Relaxed point defects in USc6C6 (R-3)

Each is one defect in a periodic cell, named by the atoms that it adds and removes. Nearby atoms may have rearranged, and its site needn't be the most stable one. Unless it was free, the lattice is the bulk crystal's, which may come from another functional.

One interstitial He atom (C24HeSc24U4), relaxed in r2SCAN with the lattice free:
53
Lattice="4.4895 7.776 0 4.4895 -7.776 0 0 20.736 -10.9646" pbc="T T T"
Sc 5.823 21.657 -10.899
Sc 2.375 23.009 -10.899
Sc 5.27 25.319 -10.899
C 5.061 14.78 -9.636
C 1.865 15.973 -9.619
C 7.682 16.957 -9.619
C 1.291 19.331 -9.636
C 7.117 20.321 -9.636
C 3.921 21.503 -9.619
Sc 3.7 10.958 -8.367
Sc 6.618 13.277 -8.367
Sc 3.151 14.644 -8.367
U 4.489 23.328 -8.257
Sc 5.821 16.474 -8.155
Sc 2.378 17.826 -8.155
Sc 5.27 20.132 -8.155
C 5.065 9.6 -6.894
C 1.867 10.782 -6.878
C 7.687 11.778 -6.878
He 4.489 12.96 -6.887
C 1.292 14.142 -6.894
C 7.112 15.138 -6.894
C 3.914 16.32 -6.878
Sc 3.709 5.788 -5.617
Sc 6.601 8.094 -5.617
Sc 3.158 9.446 -5.617
U 4.489 18.144 -5.515
Sc 5.828 11.276 -5.405
Sc 2.361 12.643 -5.405
Sc 5.279 14.962 -5.405
C 5.058 4.417 -4.153
C 1.296 8.963 -4.153
C 7.114 9.948 -4.153
C 1.862 5.599 -4.136
C 7.688 6.589 -4.136
C 3.918 11.14 -4.136
Sc 3.709 0.602 -2.873
Sc 6.604 2.911 -2.873
Sc 3.156 4.263 -2.873
U 4.489 12.96 -2.775
Sc 5.821 6.107 -2.673
Sc 2.378 7.457 -2.673
Sc 5.269 9.764 -2.673
C 5.062 -0.767 -1.415
C 1.866 0.416 -1.392
C 7.685 1.408 -1.392
C 1.294 3.776 -1.415
C 7.112 4.768 -1.415
C 3.917 5.952 -1.392
Sc 3.711 -4.58 -0.135
Sc 6.6 -2.273 -0.135
Sc 3.158 -0.924 -0.135
U 4.489 7.776 -0.032
